Relaxed crystal structures

Hf4BN2 (Imma), relaxed in r2SCAN:
{"group": "Imma", "cell": {"a": 9.092, "b": 6.544, "c": 6.577}, "sites": [["Hf", "8f", 0.2509, 0, 0], ["Hf", "4e", 0, 0.25, 0.2634], ["Hf", "4e", 0, 0.25, 0.7358], ["B", "4c", 0.25, 0.25, 0.25], ["N", "4d", 0.25, 0.25, 0.75], ["N", "4b", 0, 0, 0.5]]}
